Relaxed structures: P4/mmm NbRu(101) on Pnma IrSi(101)

6 cells of NbRu(101) on 3 of IrSi(101), with [010] along [1-1-1]; the film is strained by +2.0% and −4.2% in the plane and +1.6% along its normal. The learned potential PET-MAD placed the film on the substrate, for up to three pairs of terminations. DFT then relaxed up to 6 Å on each side of the interface, with the rest of the substrate held and the rest of the film rigid, and the same atoms of each slab alone.

The interface (36 Ir, 36 Nb, 36 Ru and 36 Si atoms), relaxed in r2SCAN+rVV10:
144
Lattice="3.2476 8.3399 0 -9.7429 0 0 0 0 38.4" pbc="T T F"
Si -5.692 4.07 6.948
Si -2.444 4.07 6.948
Si 0.804 4.07 6.948
Si -8.936 0.392 7.378
Si -5.689 0.392 7.378
Si -2.441 0.392 7.378
Ir -7.312 2.258 7.544
Ir -4.065 2.258 7.544
Ir -0.817 2.258 7.544
Ir -5.688 6.362 7.683
Ir -2.44 6.362 7.683
Ir 0.808 6.362 7.683
Ir -4.064 8.289 9.238
Ir -0.816 8.289 9.238
Ir 2.431 8.289 9.238
Ir -5.687 4.035 9.318
Ir -2.44 4.035 9.318
Ir 0.808 4.035 9.318
Si -7.31 5.847 9.382
Si -4.062 5.847 9.382
Si -0.815 5.847 9.382
Si -7.308 2.252 9.965
Si -4.06 2.252 9.965
Si -0.812 2.252 9.965
Si -8.934 0.346 10.96
Si -5.686 0.346 10.96
Si -2.439 0.346 10.96
Si -5.681 5.109 11.482
Si -2.434 5.109 11.482
Si 0.814 5.109 11.482
Ir -5.683 2.663 11.711
Ir -2.436 2.663 11.711
Ir 0.812 2.663 11.711
Ir -4.06 6.856 11.66
Ir -0.812 6.856 11.66
Ir 2.436 6.856 11.66
Ir -8.952 0.42 13.385
Ir -5.798 0.412 13.397
Ir -2.276 0.384 13.394
Ir -4.015 4.539 13.389
Ir -7.391 4.58 13.386
Ir -0.791 4.685 13.441
Si -4.024 2.043 13.566
Si -7.359 2.189 13.578
Si -0.795 2.256 13.599
Si 2.551 6.873 14.025
Si -4.121 6.86 14.065
Si -0.785 7.067 14.219
Si -5.686 4.927 15.082
Si -2.447 5.051 15.112
Si 0.793 5.075 15.189
Si -5.744 1.522 15.544
Si -9.009 1.379 15.632
Si -2.297 1.388 15.659
Ir -3.924 3.035 15.786
Ir -7.484 3.176 15.837
Ir -5.687 7.3 15.813
Ir -0.792 3.254 15.865
Ir -2.655 7.379 15.86
Ir 1.155 7.371 15.87
Si -0.727 7.276 17.219
Ir -5.425 5.146 17.524
Ir -0.616 0.82 17.565
Ir -7.611 0.922 17.642
Ir -2.496 4.995 17.582
Ir 0.456 5.303 17.749
Ir -4.92 1.029 17.814
Si 2.429 6.688 17.759
Si -6.516 3.024 18.012
Si -3.796 6.971 17.955
Si -3.984 3.208 18.144
Si -0.758 3.184 18.245
Nb -5.8 7.72 19.661
Nb -6.919 4.89 19.822
Nb -1.383 6.315 19.764
Nb -3.427 0.728 19.89
Nb -8.047 2.154 19.912
Ru -6.275 0.03 19.994
Ru -4.129 5.527 20.008
Ru 1.209 6.948 20.121
Ru -0.898 1.478 20.194
Ru -5.222 2.707 20.19
Nb -2.469 3.567 20.201
Ru 0.193 4.23 20.278
Ru -6.261 6.287 22.141
Ru -8.45 0.714 22.186
Ru -7.372 3.517 22.235
Nb -3.581 6.972 22.173
Ru -0.876 7.694 22.192
Nb -1.366 0.025 22.305
Nb -5.766 1.399 22.268
Ru -3.039 2.094 22.309
Nb -4.692 4.207 22.273
Ru -1.92 4.956 22.303
Nb -0.313 2.813 22.44
Nb 0.763 5.625 22.355
Ru -5.184 2.776 24.382
Ru -4.097 5.578 24.366
Ru 1.346 6.947 24.444
Ru -3.016 8.326 24.357
Ru -0.836 1.359 24.461
Ru 0.262 4.171 24.474
Nb -6.743 4.905 24.64
Nb -5.652 7.671 24.631
Nb -3.543 0.715 24.662
Nb -7.822 2.1 24.657
Nb -2.468 3.515 24.683
Nb -1.377 6.296 24.677
Ru -7.882 0.427 26.827
Nb -5.176 1.122 26.827
Ru -2.47 1.817 26.827
Nb 0.237 2.512 26.827
Ru -6.8 3.207 26.827
Nb -4.093 3.902 26.827
Ru -1.387 4.597 26.827
Nb 1.319 5.292 26.827
Ru -5.717 5.987 26.827
Nb -3.011 6.682 26.827
Ru -0.304 7.377 26.827
Nb 2.402 8.072 26.827
Nb -2.577 0.138 29.085
Nb -6.907 1.528 29.085
Nb -1.495 2.918 29.085
Nb -5.825 4.308 29.085
Nb -0.412 5.698 29.085
Nb -4.742 7.088 29.085
Ru 0.192 0.881 29.295
Ru -4.138 2.271 29.295
Ru 1.275 3.66 29.295
Ru -3.056 5.05 29.295
Ru 2.357 6.44 29.295
Ru -1.973 7.83 29.295
Ru -7.409 0.147 31.223
Ru -1.996 1.537 31.223
Ru -6.327 2.927 31.223
Ru -0.914 4.317 31.223
Ru -5.244 5.707 31.223
Ru 0.169 7.097 31.223
Nb -4.721 0.856 31.466
Nb 0.692 2.246 31.466
Nb -3.638 3.636 31.466
Nb 1.774 5.026 31.466
Nb -2.556 6.416 31.466
Nb 2.857 7.806 31.466

The strained slab of P4/mmm NbRu(101) alone (36 Nb and 36 Ru atoms), relaxed in r2SCAN+rVV10:
72
Lattice="3.2476 8.3399 0 -9.7429 0 0 0 0 25.6" pbc="T T F"
Nb -3.506 0.578 7.059
Nb -7.836 1.968 7.059
Nb -2.423 3.358 7.059
Nb -6.754 4.748 7.059
Nb -1.341 6.138 7.059
Nb -5.671 7.528 7.059
Ru -0.789 1.27 7.305
Ru -5.12 2.66 7.305
Ru 0.294 4.05 7.305
Ru -4.036 5.44 7.305
Ru 1.376 6.83 7.305
Ru -2.953 8.22 7.305
Ru -8.379 0.59 9.347
Ru -2.966 1.98 9.347
Ru -7.296 3.37 9.347
Ru -1.883 4.76 9.347
Ru -6.214 6.15 9.347
Ru -0.801 7.54 9.347
Nb -5.677 1.282 9.384
Nb -0.265 2.671 9.384
Nb -4.595 4.061 9.384
Nb 0.818 5.451 9.384
Nb -3.512 6.842 9.384
Nb 1.901 8.231 9.384
Ru -0.794 1.247 11.524
Ru -5.124 2.638 11.524
Ru 0.288 4.027 11.524
Ru -4.042 5.418 11.524
Ru 1.371 6.807 11.524
Ru -2.959 8.197 11.524
Nb -3.473 0.592 11.765
Nb -7.803 1.982 11.765
Nb -2.39 3.372 11.765
Nb -6.721 4.762 11.765
Nb -1.308 6.152 11.765
Nb -5.638 7.542 11.765
Ru -7.844 0.276 13.936
Nb -5.138 0.971 13.936
Ru -2.431 1.666 13.936
Nb 0.275 2.361 13.936
Ru -6.762 3.056 13.936
Nb -4.055 3.751 13.936
Ru -1.349 4.446 13.936
Nb 1.357 5.141 13.936
Ru -5.679 5.836 13.936
Nb -2.973 6.531 13.936
Ru -0.266 7.226 13.936
Nb 2.44 7.921 13.936
Nb -6.869 1.377 16.194
Nb -1.457 2.767 16.194
Nb -5.787 4.157 16.194
Nb -0.374 5.547 16.194
Nb -4.704 6.937 16.194
Nb 0.709 8.327 16.194
Ru 0.23 0.729 16.404
Ru -4.1 2.119 16.404
Ru 1.313 3.509 16.404
Ru -3.017 4.899 16.404
Ru 2.395 6.289 16.404
Ru -1.935 7.679 16.404
Ru -1.958 1.386 18.332
Ru -6.288 2.776 18.332
Ru -0.876 4.166 18.332
Ru -5.206 5.556 18.332
Ru 0.207 6.946 18.332
Ru -4.123 8.336 18.332
Nb -4.683 0.705 18.575
Nb 0.73 2.095 18.575
Nb -3.6 3.485 18.575
Nb 1.813 4.875 18.575
Nb -2.518 6.265 18.575
Nb 2.895 7.655 18.575
